Relaxed surfaces of HfV2O6 (C2/m)

Miller indices refer to the conventional cell with roughly a = 10.5 Å, b = 3.4 Å, c = 7.2 Å, beta = 96.2°. A slab's termination, or an adsorbate's site, needn't be the most stable one. Unless it was free, the lattice is the bulk crystal's, which may come from another functional.

A (001) slab (6 Hf, 36 O and 12 V atoms), relaxed in r2SCAN+U:
54
Lattice="-5.0778 5.1648 0 -5.0778 -5.1648 0 0 0 27.6142" pbc="T T F"
O -6.79 -1.927 6.151
O -3.405 -1.926 6.152
O -5.097 3.238 6.151
V -5.189 -2.25 6.8
V -6.881 2.914 6.799
V -3.496 2.914 6.8
O -5.061 -3.794 7.537
O -6.754 1.371 7.537
O -3.369 1.371 7.538
O -8.475 -0.979 8.157
O -5.089 -0.98 8.157
O -1.704 -0.98 8.158
Hf -6.781 0.007 9.03
Hf -3.396 0.007 9.029
Hf -0.011 0.007 9.03
O -8.47 0.9 9.9
O -5.084 0.899 9.9
O -1.699 0.899 9.9
O -6.779 -1.486 10.504
O -3.394 -1.485 10.505
O -5.086 3.679 10.505
V -6.778 -2.948 11.31
V -3.393 -2.949 11.31
V -5.085 2.216 11.31
O -5.085 -3.595 11.868
O -6.778 1.571 11.867
O -3.392 1.57 11.867
O -6.778 -2.511 13.239
O -3.392 -2.513 13.239
O -5.085 2.652 13.24
V -5.085 -3.158 13.797
V -6.777 2.006 13.796
V -3.391 2.006 13.797
O -5.086 -4.621 14.602
O -6.777 0.543 14.601
O -3.39 0.543 14.602
O -5.085 -1.841 15.205
O -6.778 3.323 15.207
O -3.393 3.323 15.206
Hf -6.774 -0.949 16.077
Hf -3.389 -0.95 16.076
Hf -5.081 4.215 16.075
O -8.466 0.037 16.948
O -5.08 0.039 16.948
O -1.695 0.037 16.949
O -6.8 -2.313 17.567
O -3.417 -2.314 17.568
O -5.108 2.851 17.569
V -8.367 1.308 18.306
V -4.981 1.308 18.306
V -1.596 1.308 18.306
O -5.073 -4.181 18.955
O -6.765 0.983 18.953
O -3.379 0.985 18.955

A (001) slab with H2O added as an adsorbate (2 H, 6 Hf, 37 O and 12 V atoms), relaxed in r2SCAN+U with the first 18 atoms held:
57
Lattice="-5.0778 5.1648 0 -5.0778 -5.1648 0 0 0 27.6142" pbc="T T F"
O -6.79 -1.927 6.151
O -3.405 -1.926 6.152
O -5.097 3.238 6.151
V -5.189 -2.25 6.8
V -6.881 2.914 6.799
V -3.496 2.914 6.8
O -5.061 -3.794 7.537
O -6.754 1.371 7.537
O -3.369 1.371 7.538
O -8.475 -0.979 8.157
O -5.089 -0.98 8.157
O -1.704 -0.98 8.158
Hf -6.781 0.007 9.03
Hf -3.396 0.007 9.029
Hf -0.011 0.007 9.03
O -8.47 0.9 9.9
O -5.084 0.899 9.9
O -1.699 0.899 9.9
O -6.766 -1.469 10.494
O -3.382 -1.485 10.532
O -5.109 3.683 10.527
V -3.39 -2.957 11.323
V -6.769 -2.94 11.286
V -5.096 2.207 11.314
O -5.076 -3.596 11.842
O -6.791 1.511 11.848
O -3.39 1.594 11.819
O -6.774 -2.549 13.195
O -3.394 -2.597 13.336
O -5.087 2.521 13.276
V -5.131 -3.254 13.793
V -6.775 1.786 13.788
V -3.349 1.928 13.772
O -5.161 -4.796 14.447
O -3.293 0.361 14.384
O -6.789 0.33 14.59
O -6.739 3.047 15.207
O -3.328 3.166 15.24
O -5.182 -2.012 15.255
Hf -3.391 -1.154 15.763
Hf -5.061 4.04 15.895
Hf -6.762 -0.874 16.364
O -4.811 0.008 16.696
O -1.736 -0.124 16.792
O -8.684 0.014 16.796
O -3.399 -2.418 17.511
O -6.822 -2.401 17.625
O -5.096 2.797 17.56
V -1.691 1.096 18.144
V -4.911 1.199 18.082
O -6.703 0.469 18.168
V -8.485 1.23 18.177
O -5.179 -4.336 18.883
O -3.376 0.859 18.922
O -8.196 1.267 20.272
H -7.543 0.59 20.485
H -9.08 0.933 20.506

A (001) slab with H2O added as an adsorbate (2 H, 6 Hf, 37 O and 12 V atoms), relaxed in r2SCAN+U with the first 18 atoms held:
57
Lattice="-5.0778 5.1648 0 -5.0778 -5.1648 0 0 0 27.6142" pbc="T T F"
O -6.79 -1.927 6.151
O -3.405 -1.926 6.152
O -5.097 3.238 6.151
V -5.189 -2.25 6.8
V -6.881 2.914 6.799
V -3.496 2.914 6.8
O -5.061 -3.794 7.537
O -6.754 1.371 7.537
O -3.369 1.371 7.538
O -8.475 -0.979 8.157
O -5.089 -0.98 8.157
O -1.704 -0.98 8.158
Hf -6.781 0.007 9.03
Hf -3.396 0.007 9.029
Hf -0.011 0.007 9.03
O -8.47 0.9 9.9
O -5.084 0.899 9.9
O -1.699 0.899 9.9
O -6.772 -1.469 10.493
O -3.385 -1.485 10.528
O -5.1 3.681 10.527
V -3.393 -2.955 11.323
V -6.774 -2.941 11.285
V -5.089 2.205 11.315
O -5.079 -3.597 11.84
O -3.389 1.574 11.821
O -6.79 1.527 11.851
O -6.778 -2.551 13.19
O -3.401 -2.588 13.33
O -5.078 2.515 13.279
V -5.135 -3.249 13.788
V -6.778 1.815 13.788
V -3.344 1.908 13.777
O -3.272 0.357 14.403
O -5.141 -4.781 14.467
O -6.827 0.36 14.6
O -5.208 -2.006 15.241
O -6.732 3.083 15.19
O -3.317 3.169 15.246
Hf -3.413 -1.204 15.793
Hf -5.027 4.048 15.893
Hf -6.779 -0.832 16.345
O -4.799 0.035 16.661
O -1.739 -0.114 16.815
O -8.721 -0.037 16.892
O -3.392 -2.413 17.498
O -5.124 2.799 17.544
O -6.809 -2.385 17.63
O -6.678 0.474 18.073
V -1.821 1.129 18.077
V -4.938 1.21 18.062
V -8.426 1.247 18.268
O -3.407 0.863 18.934
O -5.249 -4.283 18.952
H -5.123 -4.241 19.909
O -8.194 1.244 20.108
H -7.308 0.989 20.381

A (001) slab with H2O added as an adsorbate (2 H, 6 Hf, 37 O and 12 V atoms), relaxed in r2SCAN+U with the first 18 atoms held:
57
Lattice="-5.0778 5.1648 0 -5.0778 -5.1648 0 0 0 27.6142" pbc="T T F"
O -6.79 -1.927 6.151
O -3.405 -1.926 6.152
O -5.097 3.238 6.151
V -5.189 -2.25 6.8
V -6.881 2.914 6.799
V -3.496 2.914 6.8
O -5.061 -3.794 7.537
O -6.754 1.371 7.537
O -3.369 1.371 7.538
O -8.475 -0.979 8.157
O -5.089 -0.98 8.157
O -1.704 -0.98 8.158
Hf -6.781 0.007 9.03
Hf -3.396 0.007 9.029
Hf -0.011 0.007 9.03
O -8.47 0.9 9.9
O -5.084 0.899 9.9
O -1.699 0.899 9.9
O -6.77 -1.469 10.493
O -3.385 -1.484 10.529
O -5.102 3.682 10.528
V -3.393 -2.954 11.323
V -6.773 -2.941 11.285
V -5.09 2.206 11.315
O -5.078 -3.594 11.842
O -3.388 1.579 11.822
O -6.791 1.527 11.854
O -6.777 -2.544 13.19
O -3.4 -2.579 13.333
O -5.079 2.519 13.278
V -5.134 -3.241 13.789
V -6.778 1.821 13.79
V -3.344 1.915 13.777
O -3.272 0.364 14.4
O -5.14 -4.774 14.464
O -6.825 0.364 14.603
O -5.205 -1.997 15.245
O -6.729 3.091 15.19
O -3.315 3.173 15.246
Hf -3.412 -1.195 15.788
Hf -5.025 4.057 15.895
Hf -6.779 -0.82 16.35
O -4.796 0.041 16.667
O -1.738 -0.105 16.817
O -8.718 -0.029 16.895
O -3.388 -2.409 17.492
O -5.117 2.799 17.547
O -6.809 -2.374 17.636
O -6.676 0.484 18.084
V -1.818 1.14 18.077
V -4.933 1.214 18.07
V -8.42 1.261 18.274
O -3.4 0.855 18.938
O -5.246 -4.272 18.961
H -5.14 -4.174 19.917
O -8.201 1.336 20.115
H -7.315 1.139 20.43

A (001) slab with NH3 added as an adsorbate (3 H, 6 Hf, 1 N, 36 O and 12 V atoms), relaxed in r2SCAN+U with the first 18 atoms held:
58
Lattice="-5.0778 5.1648 0 -5.0778 -5.1648 0 0 0 27.6142" pbc="T T F"
O -6.79 -1.927 6.151
O -3.405 -1.926 6.152
O -5.097 3.238 6.151
V -5.189 -2.25 6.8
V -6.881 2.914 6.799
V -3.496 2.914 6.8
O -5.061 -3.794 7.537
O -6.754 1.371 7.537
O -3.369 1.371 7.538
O -8.475 -0.979 8.157
O -5.089 -0.98 8.157
O -1.704 -0.98 8.158
Hf -6.781 0.007 9.03
Hf -3.396 0.007 9.029
Hf -0.011 0.007 9.03
O -8.47 0.9 9.9
O -5.084 0.899 9.9
O -1.699 0.899 9.9
O -6.768 -1.468 10.494
O -3.385 -1.484 10.53
O -5.104 3.682 10.529
V -3.392 -2.954 11.323
V -6.771 -2.941 11.284
V -5.092 2.206 11.315
O -5.076 -3.597 11.841
O -3.388 1.58 11.817
O -6.793 1.526 11.854
O -6.776 -2.552 13.188
O -3.401 -2.582 13.343
O -5.078 2.51 13.277
V -5.136 -3.253 13.788
V -6.776 1.811 13.792
V -3.342 1.905 13.771
O -3.271 0.35 14.387
O -5.137 -4.789 14.456
O -6.822 0.352 14.6
O -5.213 -2.015 15.247
O -6.724 3.076 15.193
O -3.312 3.155 15.245
Hf -3.418 -1.21 15.767
Hf -5.015 4.046 15.894
Hf -6.78 -0.831 16.354
O -4.787 0.033 16.659
O -1.736 -0.106 16.798
O -8.714 -0.045 16.894
O -3.385 -2.401 17.487
O -6.81 -2.379 17.647
O -5.121 2.8 17.554
O -6.667 0.482 18.067
V -1.814 1.123 18.056
V -4.929 1.208 18.062
V -8.399 1.27 18.275
O -5.243 -4.285 18.948
O -3.398 0.856 18.935
H -5.169 -4.569 19.866
N -8.072 1.347 20.148
H -7.146 1.24 20.539
H -3.584 -3.3 20.786

A (001) slab with NH3 added as an adsorbate (3 H, 6 Hf, 1 N, 36 O and 12 V atoms), relaxed in r2SCAN+U with the first 18 atoms held:
58
Lattice="-5.0778 5.1648 0 -5.0778 -5.1648 0 0 0 27.6142" pbc="T T F"
O -6.79 -1.927 6.151
O -3.405 -1.926 6.152
O -5.097 3.238 6.151
V -5.189 -2.25 6.8
V -6.881 2.914 6.799
V -3.496 2.914 6.8
O -5.061 -3.794 7.537
O -6.754 1.371 7.537
O -3.369 1.371 7.538
O -8.475 -0.979 8.157
O -5.089 -0.98 8.157
O -1.704 -0.98 8.158
Hf -6.781 0.007 9.03
Hf -3.396 0.007 9.029
Hf -0.011 0.007 9.03
O -8.47 0.9 9.9
O -5.084 0.899 9.9
O -1.699 0.899 9.9
O -6.757 -1.468 10.494
O -3.384 -1.486 10.535
O -5.116 3.684 10.525
V -3.391 -2.958 11.327
V -6.764 -2.939 11.285
V -5.1 2.208 11.31
O -5.071 -3.604 11.847
O -3.388 1.606 11.81
O -6.796 1.508 11.85
O -6.77 -2.555 13.192
O -5.089 2.514 13.266
O -3.394 -2.593 13.356
V -5.132 -3.269 13.799
V -6.772 1.78 13.791
V -3.35 1.934 13.763
O -3.29 0.361 14.36
O -5.15 -4.805 14.466
O -6.79 0.324 14.596
O -5.194 -2.017 15.243
O -6.722 3.041 15.204
O -3.331 3.153 15.241
Hf -3.39 -1.164 15.714
Hf -5.056 4.033 15.928
Hf -6.763 -0.882 16.367
O -4.806 -0.013 16.686
O -1.736 -0.137 16.793
O -8.667 -0.022 16.821
O -3.411 -2.44 17.437
O -6.822 -2.419 17.629
O -5.088 2.776 17.587
V -1.658 1.086 18.149
V -4.89 1.166 18.081
O -6.69 0.47 18.185
V -8.468 1.246 18.179
O -5.148 -4.351 18.877
O -3.36 0.798 18.927
H -2.824 -2.152 20.083
N -8.101 2.022 20.18
H -3.873 -3.249 20.721
H -7.332 1.586 20.672

A (001) slab (6 Hf, 36 O and 12 V atoms), relaxed in r2SCAN+U with the first 18 atoms held:
54
Lattice="-5.0778 5.1648 0 -5.0778 -5.1648 0 0 0 27.6142" pbc="T T F"
O -6.79 -1.927 6.151
O -3.405 -1.926 6.152
O -5.097 3.238 6.151
V -5.189 -2.25 6.8
V -6.881 2.914 6.799
V -3.496 2.914 6.8
O -5.061 -3.794 7.537
O -6.754 1.371 7.537
O -3.369 1.371 7.538
O -8.475 -0.979 8.157
O -5.089 -0.98 8.157
O -1.704 -0.98 8.158
Hf -6.781 0.007 9.03
Hf -3.396 0.007 9.029
Hf -0.011 0.007 9.03
O -8.47 0.9 9.9
O -5.084 0.899 9.9
O -1.699 0.899 9.9
O -6.779 -1.469 10.491
O -3.378 -1.484 10.529
O -5.101 3.68 10.529
V -3.388 -2.957 11.319
V -6.778 -2.938 11.286
V -5.09 2.207 11.32
O -5.085 -3.583 11.834
O -3.392 1.581 11.835
O -6.778 1.516 11.853
O -6.778 -2.527 13.192
O -3.396 -2.613 13.3
O -5.081 2.551 13.3
V -5.134 -3.229 13.784
V -6.778 1.809 13.789
V -3.344 1.936 13.784
O -5.182 -4.775 14.429
O -3.294 0.39 14.43
O -6.778 0.364 14.612
O -6.778 3.101 15.182
O -5.168 -1.985 15.251
O -3.31 3.181 15.251
Hf -3.412 -1.13 15.833
Hf -5.065 4.035 15.834
Hf -6.778 -0.842 16.387
O -8.708 0.037 16.741
O -4.849 0.036 16.739
O -1.7 -0.096 16.837
O -3.363 -2.365 17.518
O -5.113 2.799 17.518
O -6.777 -2.383 17.645
V -8.591 1.235 18.12
V -4.966 1.233 18.12
O -6.779 0.522 18.177
V -1.7 1.119 18.161
O -5.103 -4.264 18.902
O -3.374 0.899 18.901
